Relaxed structures from a DFT study of C2H2 adsorbed on Ir(111)

They can include metastable forms and reference structures, such as a clean host or a free molecule. Learned potentials proposed many of the starting structures, and made any amorphous part.

A slab (C2H2Ir96), relaxed in rev-vdW-DF2 with the first 64 atoms held:
100
Lattice="10.9144 0 0 -5.4572 9.4522 0 0 0 27.5" pbc="T T F"
Ir 1.364 0.788 6
Ir 4.093 0.788 6
Ir 6.822 0.788 6
Ir 9.55 0.788 6
Ir 0 3.151 6
Ir 2.729 3.151 6
Ir 5.457 3.151 6
Ir 8.186 3.151 6
Ir -1.364 5.514 6
Ir 1.364 5.514 6
Ir 4.093 5.514 6
Ir 6.822 5.514 6
Ir -2.729 7.877 6
Ir 0 7.877 6
Ir 2.729 7.877 6
Ir 5.457 7.877 6
Ir 0 0 8.228
Ir 2.729 0 8.228
Ir 5.457 0 8.228
Ir 8.186 0 8.228
Ir -1.364 2.363 8.228
Ir 1.364 2.363 8.228
Ir 4.093 2.363 8.228
Ir 6.822 2.363 8.228
Ir -2.729 4.726 8.228
Ir 0 4.726 8.228
Ir 2.729 4.726 8.228
Ir 5.457 4.726 8.228
Ir -4.093 7.089 8.228
Ir -1.364 7.089 8.228
Ir 1.364 7.089 8.228
Ir 4.093 7.089 8.228
Ir 0 1.575 10.456
Ir 2.729 1.575 10.456
Ir 5.457 1.575 10.456
Ir 8.186 1.575 10.456
Ir -1.364 3.938 10.456
Ir 1.364 3.938 10.456
Ir 4.093 3.938 10.456
Ir 6.822 3.938 10.456
Ir -2.729 6.301 10.456
Ir 0 6.301 10.456
Ir 2.729 6.301 10.456
Ir 5.457 6.301 10.456
Ir -4.093 8.665 10.456
Ir -1.364 8.665 10.456
Ir 1.364 8.665 10.456
Ir 4.093 8.665 10.456
Ir 1.364 0.788 12.684
Ir 4.093 0.788 12.684
Ir 6.822 0.788 12.684
Ir 9.55 0.788 12.684
Ir 0 3.151 12.684
Ir 2.729 3.151 12.684
Ir 5.457 3.151 12.684
Ir 8.186 3.151 12.684
Ir -1.364 5.514 12.684
Ir 1.364 5.514 12.684
Ir 4.093 5.514 12.684
Ir 6.822 5.514 12.684
Ir -2.729 7.877 12.684
Ir 0 7.877 12.684
Ir 2.729 7.877 12.684
Ir 5.457 7.877 12.684
Ir 1.36 2.368 14.895
Ir 4.092 2.359 14.906
Ir 6.822 2.354 14.896
Ir 9.546 2.36 14.905
Ir -2.721 4.725 14.899
Ir 0.006 4.739 14.915
Ir 2.729 4.735 14.908
Ir 5.457 4.722 14.895
Ir -1.35 7.081 14.907
Ir 1.37 7.088 14.905
Ir 4.086 7.084 14.896
Ir 6.82 7.081 14.908
Ir -2.724 9.441 14.898
Ir 0.009 9.437 14.909
Ir 2.727 9.437 14.905
Ir 5.447 9.441 14.896
Ir 0 1.556 17.08
Ir 2.725 1.563 17.077
Ir 5.459 1.584 17.083
Ir 8.189 1.563 17.082
Ir -1.364 3.928 17.083
Ir 1.37 3.877 17.067
Ir 4.116 3.912 17.086
Ir 6.835 3.928 17.079
Ir -2.725 6.285 17.083
Ir 5.461 6.289 17.083
Ir -4.099 8.656 17.081
Ir -1.41 8.68 17.067
Ir 4.107 8.656 17.076
Ir -0.001 6.289 17.216
Ir 2.78 6.259 17.177
Ir 1.359 8.7 17.171
C 1.545 6.361 18.783
C 0.843 7.58 18.786
H 1.576 5.659 19.623
H 0.257 7.958 19.63

A slab (C2H2Ir96), relaxed in rev-vdW-DF2 with the first 64 atoms held:
100
Lattice="10.9144 0 0 -5.4572 9.4522 0 0 0 27.5" pbc="T T F"
Ir 1.364 0.788 6
Ir 4.093 0.788 6
Ir 6.822 0.788 6
Ir 9.55 0.788 6
Ir 0 3.151 6
Ir 2.729 3.151 6
Ir 5.457 3.151 6
Ir 8.186 3.151 6
Ir -1.364 5.514 6
Ir 1.364 5.514 6
Ir 4.093 5.514 6
Ir 6.822 5.514 6
Ir -2.729 7.877 6
Ir 0 7.877 6
Ir 2.729 7.877 6
Ir 5.457 7.877 6
Ir 0 0 8.228
Ir 2.729 0 8.228
Ir 5.457 0 8.228
Ir 8.186 0 8.228
Ir -1.364 2.363 8.228
Ir 1.364 2.363 8.228
Ir 4.093 2.363 8.228
Ir 6.822 2.363 8.228
Ir -2.729 4.726 8.228
Ir 0 4.726 8.228
Ir 2.729 4.726 8.228
Ir 5.457 4.726 8.228
Ir -4.093 7.089 8.228
Ir -1.364 7.089 8.228
Ir 1.364 7.089 8.228
Ir 4.093 7.089 8.228
Ir 0 1.575 10.456
Ir 2.729 1.575 10.456
Ir 5.457 1.575 10.456
Ir 8.186 1.575 10.456
Ir -1.364 3.938 10.456
Ir 1.364 3.938 10.456
Ir 4.093 3.938 10.456
Ir 6.822 3.938 10.456
Ir -2.729 6.301 10.456
Ir 0 6.301 10.456
Ir 2.729 6.301 10.456
Ir 5.457 6.301 10.456
Ir -4.093 8.665 10.456
Ir -1.364 8.665 10.456
Ir 1.364 8.665 10.456
Ir 4.093 8.665 10.456
Ir 1.364 0.788 12.684
Ir 4.093 0.788 12.684
Ir 6.822 0.788 12.684
Ir 9.55 0.788 12.684
Ir 0 3.151 12.684
Ir 2.729 3.151 12.684
Ir 5.457 3.151 12.684
Ir 8.186 3.151 12.684
Ir -1.364 5.514 12.684
Ir 1.364 5.514 12.684
Ir 4.093 5.514 12.684
Ir 6.822 5.514 12.684
Ir -2.729 7.877 12.684
Ir 0 7.877 12.684
Ir 2.729 7.877 12.684
Ir 5.457 7.877 12.684
Ir -0.001 0.001 14.892
Ir -1.36 2.366 14.9
Ir 1.37 2.377 14.9
Ir 4.097 2.362 14.902
Ir 6.827 2.356 14.893
Ir -2.723 4.725 14.893
Ir 0.012 4.731 14.906
Ir 2.731 4.728 14.902
Ir 5.464 4.724 14.893
Ir -4.091 7.095 14.899
Ir -1.352 7.078 14.918
Ir 1.366 7.079 14.882
Ir 4.088 7.074 14.921
Ir 0.009 9.439 14.902
Ir 2.726 9.436 14.91
Ir -2.723 9.451 14.894
Ir 0.019 1.589 17.075
Ir 2.73 1.585 17.076
Ir 5.478 1.555 17.079
Ir 8.195 1.555 17.078
Ir -1.391 3.912 17.08
Ir 1.384 3.928 17.145
Ir 4.154 3.902 17.082
Ir 6.838 3.92 17.079
Ir -2.748 6.297 17.082
Ir 5.502 6.293 17.085
Ir -4.085 8.677 17.078
Ir -1.391 8.684 17.075
Ir 1.379 8.662 17.139
Ir 4.136 8.675 17.076
Ir -0.111 6.31 17.195
Ir 2.863 6.284 17.192
C 1.38 6.981 18.543
C 1.364 5.509 18.567
H 1.38 7.49 19.517
H 1.354 5.044 19.562
